Relaxed point defects in Si6Se (Cmcm)

Each is one defect in a periodic cell, named by the atoms that it adds and removes. Nearby atoms may have rearranged, and its site needn't be the most stable one. Unless it was free, the lattice is the bulk crystal's, which may come from another functional.

Se in place of one Si atom (Se19Si107, charge -2), relaxed in r2SCAN+rVV10:
126
Lattice="0 0 11.2414 -11.6164 0 0 -5.8082 -20.4387 0" pbc="T T T"
Se -11.666 -13.2 0.73
Si -5.809 -19.75 0.94
Si -13.554 -19.743 0.937
Si -9.678 -19.739 0.936
Si -15.492 -18.411 0.937
Si -11.616 -18.405 0.936
Si -7.74 -18.406 0.933
Si -9.702 -14.414 0.922
Si -5.819 -14.317 0.934
Si -7.788 -13.002 0.942
Si -3.834 -13.023 0.942
Se -13.527 -8.915 0.941
Se -9.703 -8.919 0.939
Se -5.805 -8.912 0.943
Si -11.631 -4.768 0.938
Si -7.759 -4.776 0.942
Si -3.887 -4.771 0.943
Si -9.692 -3.426 0.939
Si -5.821 -3.427 0.938
Si -1.949 -3.424 0.941
Si -13.583 -14.479 0.954
Si -15.498 -17.052 2.834
Si -11.613 -17.04 2.829
Si -7.744 -17.033 2.816
Si -9.68 -15.692 2.85
Si -5.806 -15.695 2.816
Se -7.725 -11.57 2.793
Se -3.822 -11.585 2.793
Si -13.564 -7.492 2.815
Si -9.7 -7.503 2.819
Si -5.824 -7.489 2.815
Si -11.628 -6.16 2.809
Si -7.764 -6.172 2.814
Si -3.885 -6.167 2.813
Si -9.684 -2.035 2.811
Si -5.81 -2.025 2.803
Si -1.944 -2.034 2.813
Si -11.621 -0.695 2.817
Si -7.749 -0.69 2.809
Si -3.875 -0.687 2.807
Si -13.565 -15.729 2.881
Se -11.548 -11.189 3.164
Si -11.599 -12.791 4.646
Si -13.55 -19.753 4.692
Si -9.676 -19.752 4.693
Si -5.811 -19.762 4.706
Si -15.493 -18.425 4.707
Si -11.611 -18.415 4.702
Si -7.738 -18.412 4.695
Si -5.795 -14.287 4.679
Si -13.484 -14.245 4.679
Si -9.72 -14.246 4.679
Si -7.747 -12.983 4.679
Si -3.84 -12.986 4.685
Se -13.584 -8.873 4.71
Se -9.748 -8.88 4.714
Se -5.846 -8.904 4.692
Si -11.626 -4.762 4.677
Si -7.739 -4.759 4.671
Si -3.889 -4.764 4.677
Si -9.683 -3.43 4.677
Si -5.813 -3.413 4.667
Si -1.95 -3.429 4.679
Si -9.663 -7.409 6.548
Si -15.45 -16.998 6.558
Si -11.598 -17 6.56
Si -7.741 -17.002 6.556
Si -5.786 -15.678 6.555
Si -13.513 -15.627 6.568
Si -9.669 -15.639 6.558
Se -7.748 -11.553 6.554
Se -3.877 -11.557 6.561
Se -11.623 -11.531 6.55
Si -5.82 -7.474 6.564
Si -13.579 -7.432 6.56
Si -11.622 -6.126 6.561
Si -7.731 -6.117 6.558
Si -3.896 -6.131 6.563
Si -9.68 -2.056 6.557
Si -1.948 -2.059 6.562
Si -5.812 -2.047 6.558
Si -11.625 -0.733 6.556
Si -7.748 -0.709 6.557
Si -3.875 -0.711 6.558
Si -13.552 -19.753 8.423
Si -9.68 -19.754 8.424
Si -5.809 -19.77 8.411
Si -15.497 -18.425 8.406
Si -11.614 -18.413 8.417
Si -7.735 -18.424 8.409
Si -9.705 -14.252 8.443
Si -5.783 -14.287 8.431
Si -7.732 -12.983 8.425
Si -3.824 -12.988 8.432
Se -13.596 -8.87 8.406
Se -9.733 -8.866 8.394
Se -5.841 -8.903 8.436
Si -11.626 -4.76 8.445
Si -7.742 -4.763 8.447
Si -3.888 -4.765 8.448
Si -9.684 -3.429 8.44
Si -5.815 -3.417 8.445
Si -1.95 -3.428 8.446
Si -13.465 -14.241 8.46
Si -11.568 -12.79 8.455
Se -11.416 -11.112 9.884
Si -15.5 -17.055 10.283
Si -11.615 -17.035 10.29
Si -7.731 -17.045 10.281
Si -13.569 -15.725 10.261
Si -9.666 -15.714 10.259
Si -5.804 -15.695 10.292
Se -7.655 -11.586 10.32
Se -3.74 -11.586 10.328
Si -13.562 -7.493 10.309
Si -9.693 -7.5 10.304
Si -5.82 -7.489 10.314
Si -11.625 -6.163 10.309
Si -7.76 -6.171 10.31
Si -3.882 -6.166 10.314
Si -9.683 -2.035 10.308
Si -5.813 -2.028 10.312
Si -1.944 -2.033 10.311
Si -11.62 -0.695 10.305
Si -7.749 -0.69 10.305
Si -3.877 -0.69 10.308

Se in place of one Si atom (Se19Si107, charge -1, atomic moments summing to 0.6 μB), loosely relaxed in r2SCAN+rVV10:
126
Lattice="0 0 11.2414 -11.6164 0 0 -5.8082 -20.4387 0" pbc="T T T"
Si -13.554 -19.744 0.936
Si -9.681 -19.744 0.936
Si -5.81 -19.747 0.938
Si -15.49 -18.407 0.937
Si -11.616 -18.404 0.937
Si -7.745 -18.405 0.935
Si -13.572 -14.428 0.946
Si -9.693 -14.385 0.936
Si -5.814 -14.307 0.936
Se -11.648 -13.075 0.892
Si -7.776 -12.983 0.938
Si -3.841 -12.996 0.939
Se -13.527 -8.917 0.936
Se -9.692 -8.922 0.937
Se -5.802 -8.91 0.938
Si -11.623 -4.774 0.934
Si -7.751 -4.772 0.936
Si -3.879 -4.771 0.937
Si -9.687 -3.429 0.937
Si -5.815 -3.427 0.935
Si -1.941 -3.429 0.937
Si -15.498 -17.04 2.825
Si -11.614 -17.038 2.826
Si -7.741 -17.031 2.817
Si -9.68 -15.695 2.846
Si -5.808 -15.686 2.817
Se -7.729 -11.562 2.799
Se -3.824 -11.572 2.8
Si -13.561 -7.492 2.809
Si -9.688 -7.493 2.807
Si -5.816 -7.49 2.811
Si -11.624 -6.164 2.807
Si -7.753 -6.165 2.808
Si -3.88 -6.165 2.807
Si -9.683 -2.037 2.808
Si -5.811 -2.03 2.803
Si -1.941 -2.037 2.808
Si -11.62 -0.697 2.812
Si -7.749 -0.693 2.808
Si -3.874 -0.694 2.809
Si -13.558 -15.716 2.861
Se -11.563 -11.232 3.191
Si -13.553 -19.753 4.689
Si -9.677 -19.754 4.69
Si -5.81 -19.76 4.695
Si -15.492 -18.419 4.699
Si -11.613 -18.416 4.698
Si -7.74 -18.414 4.694
Si -13.504 -14.263 4.685
Si -9.709 -14.263 4.687
Si -5.8 -14.283 4.683
Si -7.75 -12.977 4.684
Si -3.847 -12.98 4.689
Si -11.604 -12.852 4.682
Se -13.571 -8.879 4.701
Se -9.692 -8.879 4.699
Se -5.821 -8.907 4.686
Si -11.622 -4.765 4.675
Si -7.742 -4.761 4.673
Si -3.884 -4.764 4.674
Si -9.683 -3.427 4.678
Si -5.812 -3.417 4.672
Si -1.944 -3.429 4.678
Se -11.624 -11.54 6.548
Si -9.669 -7.431 6.548
Si -15.467 -17.009 6.559
Si -11.605 -17.009 6.558
Si -7.739 -17.012 6.558
Si -13.532 -15.654 6.562
Si -9.67 -15.66 6.559
Si -5.794 -15.675 6.558
Se -3.874 -11.55 6.56
Se -7.752 -11.549 6.556
Si -5.817 -7.481 6.558
Si -13.576 -7.44 6.554
Si -11.623 -6.137 6.556
Si -7.734 -6.13 6.556
Si -3.894 -6.135 6.556
Si -9.683 -2.05 6.557
Si -1.942 -2.053 6.559
Si -5.811 -2.045 6.557
Si -11.622 -0.718 6.557
Si -7.748 -0.708 6.557
Si -3.873 -0.709 6.558
Si -13.553 -19.754 8.425
Si -9.678 -19.754 8.425
Si -5.809 -19.761 8.422
Si -15.493 -18.418 8.418
Si -11.614 -18.416 8.418
Si -7.738 -18.416 8.42
Si -13.496 -14.257 8.439
Si -9.708 -14.261 8.43
Si -5.796 -14.281 8.432
Si -7.745 -12.976 8.429
Si -3.841 -12.98 8.43
Si -11.593 -12.838 8.423
Se -13.575 -8.876 8.405
Se -9.699 -8.87 8.403
Se -5.824 -8.907 8.43
Si -11.622 -4.766 8.438
Si -7.743 -4.764 8.441
Si -3.883 -4.767 8.442
Si -9.683 -3.428 8.437
Si -5.812 -3.421 8.44
Si -1.944 -3.429 8.438
Se -11.509 -11.194 9.889
Si -15.495 -17.038 10.292
Si -11.614 -17.035 10.29
Si -7.738 -17.031 10.293
Si -13.557 -15.709 10.265
Si -9.678 -15.697 10.269
Si -5.807 -15.685 10.297
Se -7.695 -11.567 10.317
Se -3.786 -11.571 10.32
Si -13.559 -7.495 10.304
Si -9.686 -7.496 10.308
Si -5.815 -7.491 10.307
Si -11.622 -6.167 10.304
Si -7.752 -6.168 10.307
Si -3.877 -6.167 10.309
Si -9.684 -2.038 10.307
Si -5.812 -2.032 10.308
Si -1.941 -2.038 10.307
Si -11.62 -0.697 10.306
Si -7.749 -0.694 10.305
Si -3.874 -0.694 10.306
